Relaxed structures from a DFT study of the reaction SiH2Cl2(g) + Cl* → H* + SiHCl3(g) (exchange with a surface group; the two bonds swap partners) at a surface Ge atom on Cl-covered Ge(110)

They can include metastable forms and reference structures, such as a clean host or a free molecule. Learned potentials proposed many of the starting structures, and made any amorphous part.

A slab (Cl14Ge60H14Si), relaxed in r2SCAN+rVV10 with the first 24 atoms held:
89
Lattice="12.0007 0 0 0 11.3144 0 0 0 30" pbc="T T F"
H 0 0.889 6
H 4 0.889 6
H 8.001 0.889 6
H 2 3.354 6
H 6 3.354 6
H 10.001 3.354 6
H 0 6.546 6
H 4 6.546 6
H 8.001 6.546 6
H 2 9.011 6
H 6 9.011 6
H 10.001 9.011 6
Ge 0 0 7.257
Ge 4 0 7.257
Ge 8.001 0 7.257
Ge 2 4.243 7.257
Ge 6 4.243 7.257
Ge 10.001 4.243 7.257
Ge 0 5.657 7.257
Ge 4 5.657 7.257
Ge 8.001 5.657 7.257
Ge 2 9.9 7.257
Ge 6 9.9 7.257
Ge 10.001 9.9 7.257
Ge -0.001 1.422 9.22
Ge 4 1.423 9.219
Ge 8 1.422 9.221
Ge -0.001 7.079 9.221
Ge 4 7.08 9.218
Ge 8 7.079 9.22
Ge 1.999 2.833 9.253
Ge 6.001 2.832 9.252
Ge 10 2.833 9.253
Ge 1.999 8.489 9.252
Ge 6 8.49 9.253
Ge 10 8.49 9.253
Ge -0.001 5.656 11.193
Ge 4 5.654 11.186
Ge 8 5.656 11.193
Ge 4 11.311 11.189
Ge 8.001 11.311 11.192
Ge 11.999 11.312 11.191
Ge 1.999 4.248 11.263
Ge 6.001 4.248 11.262
Ge 10 4.249 11.263
Ge 1.999 9.905 11.262
Ge 6 9.905 11.263
Ge 10 9.905 11.263
Ge 4 1.436 13.141
Ge 8.002 1.434 13.147
Ge 11.998 1.435 13.146
Ge -0.001 7.094 13.149
Ge 3.999 7.093 13.136
Ge 8 7.095 13.148
Ge 1.998 2.815 13.27
Ge 6.001 2.814 13.27
Ge 10 2.819 13.274
Ge 2 8.475 13.271
Ge 5.999 8.475 13.273
Ge 10 8.477 13.275
Ge 3.999 5.644 15.058
Ge 0 5.652 15.079
Ge 7.999 5.653 15.078
Ge 0 11.307 15.076
Ge 4 11.309 15.069
Ge 7.999 11.307 15.079
Ge 1.998 4.316 15.227
Ge 6.001 4.316 15.224
Ge 10 4.32 15.233
Ge 2.001 9.975 15.228
Ge 5.998 9.975 15.231
Ge 10 9.975 15.236
Cl 0.009 1.223 16.831
Cl 3.997 1.23 16.82
Cl 7.991 1.22 16.834
Cl 0.01 6.869 16.841
Cl 4.001 6.882 16.806
Cl 7.987 6.871 16.839
Cl 2.003 3.787 17.315
Cl 5.996 3.785 17.312
Cl 9.999 3.77 17.312
Cl 2.011 9.422 17.304
Cl 5.985 9.425 17.309
Cl 10.002 9.419 17.314
H 3.999 4.743 19.551
Cl 2.312 7.021 20.034
Cl 5.67 7.031 20.041
Si 3.994 5.928 20.424
H 3.993 5.583 21.856

A slab (Cl14Ge60H14Si), relaxed in r2SCAN+rVV10 with the first 24 atoms held:
89
Lattice="12.0007 0 0 0 11.3144 0 0 0 30" pbc="T T F"
H 0 0.889 6
H 4 0.889 6
H 8.001 0.889 6
H 2 3.354 6
H 6 3.354 6
H 10.001 3.354 6
H 0 6.546 6
H 4 6.546 6
H 8.001 6.546 6
H 2 9.011 6
H 6 9.011 6
H 10.001 9.011 6
Ge 0 0 7.257
Ge 4 0 7.257
Ge 8.001 0 7.257
Ge 2 4.243 7.257
Ge 6 4.243 7.257
Ge 10.001 4.243 7.257
Ge 0 5.657 7.257
Ge 4 5.657 7.257
Ge 8.001 5.657 7.257
Ge 2 9.9 7.257
Ge 6 9.9 7.257
Ge 10.001 9.9 7.257
Ge 1.999 2.821 9.219
Ge 6 2.821 9.22
Ge 10 2.822 9.222
Ge 2 8.479 9.221
Ge 6 8.478 9.221
Ge 10 8.478 9.219
Ge -0.001 1.411 9.252
Ge 4 1.411 9.252
Ge 8 1.411 9.252
Ge 0 7.068 9.253
Ge 4 7.069 9.251
Ge 8 7.068 9.252
Ge 1.999 4.245 11.189
Ge 6 4.245 11.192
Ge 10 4.246 11.194
Ge 1.999 9.903 11.193
Ge 6 9.903 11.192
Ge 10 9.903 11.189
Ge 0 5.653 11.263
Ge 3.999 5.651 11.258
Ge 8 5.653 11.262
Ge 4 11.309 11.261
Ge 8 11.309 11.261
Ge 11.999 11.31 11.26
Ge 1.998 2.805 13.141
Ge 6.001 2.804 13.146
Ge 6 8.466 13.148
Ge 10 8.466 13.144
Ge 9.999 2.81 13.151
Ge 1.998 8.466 13.15
Ge 3.999 1.426 13.269
Ge 8.001 1.424 13.271
Ge 11.998 1.426 13.269
Ge 3.999 7.086 13.263
Ge 8 7.085 13.27
Ge 11.999 7.084 13.272
Ge 1.996 4.251 15.066
Ge 6.003 4.253 15.07
Ge 10.001 4.253 15.083
Ge 2 9.909 15.081
Ge 5.999 9.908 15.079
Ge 10.001 9.908 15.074
Ge 0 5.587 15.232
Ge 3.999 5.58 15.21
Ge 8.001 5.587 15.23
Ge 0 11.242 15.228
Ge 4 11.242 15.227
Ge 8.001 11.24 15.229
Cl 1.996 3.034 16.828
Cl 6 3.043 16.841
Cl 9.997 3.041 16.848
Cl 1.996 8.702 16.849
Cl 5.996 8.697 16.845
Cl 10.003 8.68 16.829
Cl 4.002 0.485 17.304
Cl 8.001 0.484 17.305
Cl 11.996 0.485 17.304
Cl 0.016 6.129 17.311
Cl 3.991 6.142 17.288
Cl 7.987 6.134 17.31
H 3.939 2.876 19.224
H 5.099 4.902 19.981
Si 4.016 3.939 20.24
Cl 2.235 4.942 20.263
Cl 4.345 3.069 22.056

A slab (Cl11Ge60H13), relaxed in r2SCAN+rVV10 with the first 24 atoms held:
84
Lattice="12.0007 0 0 0 11.3144 0 0 0 30" pbc="T T F"
H 0 0.889 6
H 4 0.889 6
H 8.001 0.889 6
H 2 3.354 6
H 6 3.354 6
H 10.001 3.354 6
H 0 6.546 6
H 4 6.546 6
H 8.001 6.546 6
H 2 9.011 6
H 6 9.011 6
H 10.001 9.011 6
Ge 0 0 7.257
Ge 4 0 7.257
Ge 8.001 0 7.257
Ge 2 4.243 7.257
Ge 6 4.243 7.257
Ge 10.001 4.243 7.257
Ge 0 5.657 7.257
Ge 4 5.657 7.257
Ge 8.001 5.657 7.257
Ge 2 9.9 7.257
Ge 6 9.9 7.257
Ge 10.001 9.9 7.257
Ge 4 1.416 9.248
Ge 8.002 1.411 9.248
Ge 11.998 1.412 9.247
Ge 1.995 2.822 9.229
Ge 6.005 2.821 9.228
Ge 10 2.821 9.219
Ge 4 7.073 9.228
Ge 1.998 8.479 9.219
Ge 6.002 8.479 9.22
Ge 10.001 8.489 9.237
Ge 8.004 7.068 9.253
Ge 11.997 7.068 9.253
Ge 1.997 4.238 11.213
Ge 6.003 4.238 11.21
Ge 10 4.23 11.2
Ge 4 5.638 11.199
Ge 1.997 9.91 11.187
Ge 6.003 9.91 11.188
Ge 10.001 9.916 11.22
Ge 0.006 0.009 11.26
Ge 4 0.002 11.254
Ge 7.995 0.008 11.261
Ge 8.006 5.647 11.258
Ge 11.995 5.647 11.26
Ge 2.003 8.446 13.119
Ge 5.997 8.448 13.121
Ge 2.016 2.84 13.213
Ge 5.986 2.839 13.208
Ge 10.001 2.782 13.156
Ge 4.001 7.065 13.161
Ge 10.001 8.481 13.189
Ge 0.026 1.43 13.276
Ge 4.001 1.43 13.265
Ge 7.975 1.43 13.277
Ge 8.009 7.083 13.261
Ge 11.992 7.081 13.263
Ge 10.002 4.237 15.071
Ge 2.058 4.329 15.133
Ge 5.944 4.328 15.125
Ge 2.02 9.859 15.068
Ge 5.981 9.86 15.072
Ge 10 9.935 15.13
Ge 8.005 5.581 15.211
Ge 11.998 5.582 15.217
Ge 4.002 5.746 15.182
Ge 0.034 11.227 15.217
Ge 4 11.224 15.196
Ge 7.967 11.229 15.221
H 4.003 6.567 16.46
Cl 9.997 3.033 16.845
Cl 2.087 8.637 16.843
Cl 5.913 8.642 16.848
Cl 5.899 3.237 16.973
Cl 2.11 3.251 16.988
Cl 10.001 8.839 16.968
Cl 3.997 0.537 17.25
Cl 0.138 0.569 17.26
Cl 7.869 0.563 17.267
Cl 8.065 6.198 17.272
Cl 11.931 6.201 17.277
